Relaxed surfaces of Mg4W3Mo2N10H2 (Cmcm)

Miller indices refer to the conventional cell with roughly a = 14.6 Å, b = 5.0 Å, c = 10.6 Å. A slab's termination, or an adsorbate's site, needn't be the most stable one. Unless it was free, the lattice is the bulk crystal's, which may come from another functional.

A (001) slab (4 H, 8 Mg, 4 Mo, 20 N and 6 W atoms), relaxed in r2SCAN+rVV10 with the first 16 atoms held:
42
Lattice="5.0263 0 0 2.5131 7.2661 0 0 0 25.2828" pbc="T T F"
N 1.569 0 11.295
N 4.123 1.454 11.278
N 1.606 2.899 11.303
N 4.119 4.367 11.303
N 6.636 5.812 11.278
H 1.016 0 12.166
Mg 2.513 1.531 12.641
Mg 5.026 2.831 12.641
Mg 2.513 4.435 12.641
Mg 5.026 5.735 12.641
H 4.01 0 13.117
N 3.458 0 13.987
N 0.904 1.454 14.004
N 3.42 2.899 13.98
N 5.933 4.367 13.98
N 3.417 5.812 14.004
Mg 3.276 2.748 7.452
Mg 5.789 4.518 7.452
H 1.586 0 7.813
N 1.598 2.933 8.738
N 4.111 4.333 8.738
N 1.616 0 8.826
N 4.104 1.455 8.775
N 6.617 5.811 8.775
W 3.331 0 10.008
W 0.734 1.491 9.969
Mo 3.279 2.912 10.042
Mo 5.792 4.355 10.042
W 3.248 5.775 9.969
W 1.681 0 15.277
W 4.279 1.482 15.279
Mo 1.766 2.891 15.281
Mo 4.28 4.375 15.281
W 6.793 5.785 15.279
N 3.4 0 16.434
N 0.903 1.431 16.508
N 3.416 5.835 16.508
N 3.457 2.922 16.559
N 5.97 4.344 16.559
H 3.339 0 17.445
Mg 5.146 2.795 17.709
Mg 2.633 4.471 17.709

A (001) slab (4 H, 8 Mg, 4 Mo, 20 N and 6 W atoms), relaxed in r2SCAN+rVV10:
42
Lattice="5.0263 0 0 2.5131 7.2661 0 0 0 25.2828" pbc="T T F"
Mg 2.558 1.475 7.589
Mg 2.402 4.452 7.594
H 3.945 6.81 7.877
N 1.623 2.908 8.699
N 1.64 0 8.77
N 4.129 1.444 8.772
N 4.062 4.394 8.776
N 6.652 5.844 8.772
W 0.73 1.491 9.962
Mo 3.284 2.91 10.009
Mo 5.763 4.366 9.965
W 3.26 5.792 10.038
W 5.865 7.247 10.027
N 1.577 0.024 11.298
N 4.141 1.457 11.274
N 1.595 2.904 11.273
N 4.123 4.369 11.314
N 6.631 5.788 11.285
H 1.011 0.024 12.159
Mg 2.514 1.535 12.623
Mg 5.034 2.837 12.633
Mg 2.505 4.429 12.649
Mg 5.025 5.731 12.66
H 6.529 7.242 13.124
N 0.908 1.478 13.998
N 3.417 2.897 13.969
N 5.944 4.362 14.009
N 3.398 5.809 14.008
N 5.962 7.242 13.985
W 4.28 1.474 15.244
W 1.674 0.019 15.256
Mo 1.777 2.9 15.318
Mo 4.255 4.356 15.274
W 6.809 5.775 15.321
N 3.386 0 16.513
N 0.887 1.422 16.511
N 3.478 2.872 16.507
N 3.41 5.823 16.511
N 5.916 4.358 16.584
H 3.594 0.457 17.406
Mg 5.138 2.814 17.689
Mg 4.982 5.791 17.694

A (001) slab (8 H, 16 Mg, 8 Mo, 40 N and 12 W atoms), relaxed in r2SCAN+rVV10 with the first 48 atoms held:
84
Lattice="5.0263 0 0 2.5131 7.2661 0 0 0 35.8257" pbc="T T F"
H 1.016 0 12.166
Mg 2.513 1.531 12.641
Mg 5.026 2.831 12.641
Mg 2.513 4.435 12.641
Mg 5.026 5.735 12.641
H 4.01 0 13.117
N 3.458 0 13.987
N 0.904 1.454 14.004
N 3.42 2.899 13.98
N 5.933 4.367 13.98
N 3.417 5.812 14.004
W 1.685 0 15.277
W 4.288 1.484 15.277
Mo 1.752 2.904 15.277
Mo 4.266 4.362 15.277
W 6.802 5.783 15.277
N 0.904 1.454 16.55
N 3.417 5.812 16.55
N 3.458 0 16.567
N 3.42 2.899 16.575
N 5.933 4.367 16.575
H 4.01 0 17.438
Mg 2.513 1.531 17.913
Mg 5.026 2.831 17.913
Mg 2.513 4.435 17.913
Mg 5.026 5.735 17.913
H 1.016 0 18.388
N 1.569 0 19.259
N 4.123 1.454 19.276
N 1.606 2.899 19.251
N 4.119 4.367 19.251
N 6.636 5.812 19.276
W 3.341 0 20.549
W 0.738 1.484 20.549
Mo 3.274 2.904 20.549
Mo 5.787 4.362 20.549
W 3.251 5.783 20.549
N 1.569 0 21.838
N 4.123 1.454 21.821
N 1.606 2.899 21.846
N 4.119 4.367 21.846
N 6.636 5.812 21.821
H 1.016 0 22.709
Mg 2.513 1.531 23.184
Mg 5.026 2.831 23.184
Mg 2.513 4.435 23.184
Mg 5.026 5.735 23.184
H 4.01 0 23.659
Mg 2.565 1.477 7.593
Mg 2.405 4.445 7.6
H 3.944 6.817 7.882
N 1.627 2.903 8.712
N 4.134 1.44 8.782
N 4.066 4.388 8.782
N 6.657 5.839 8.778
N 4.157 7.265 8.778
W 0.734 1.487 9.975
Mo 3.287 2.906 10.02
Mo 5.767 4.361 9.974
W 3.265 5.788 10.042
W 5.869 7.244 10.033
N 1.584 0.019 11.308
N 4.143 1.451 11.288
N 1.599 2.9 11.29
N 4.126 4.365 11.321
N 6.638 5.788 11.292
N 0.902 1.478 24.533
N 3.413 2.901 24.504
N 5.941 4.366 24.536
N 3.397 5.815 24.538
N 5.956 7.247 24.518
W 1.67 0.022 25.792
W 4.275 1.478 25.784
Mo 4.253 4.36 25.805
Mo 1.772 2.905 25.851
W 6.805 5.779 25.851
N 3.382 0.001 27.048
N 0.882 1.427 27.048
N 3.474 2.878 27.043
N 3.405 5.826 27.044
N 5.913 4.363 27.114
H 3.596 0.449 27.944
Mg 5.135 2.822 28.226
Mg 4.974 5.789 28.232
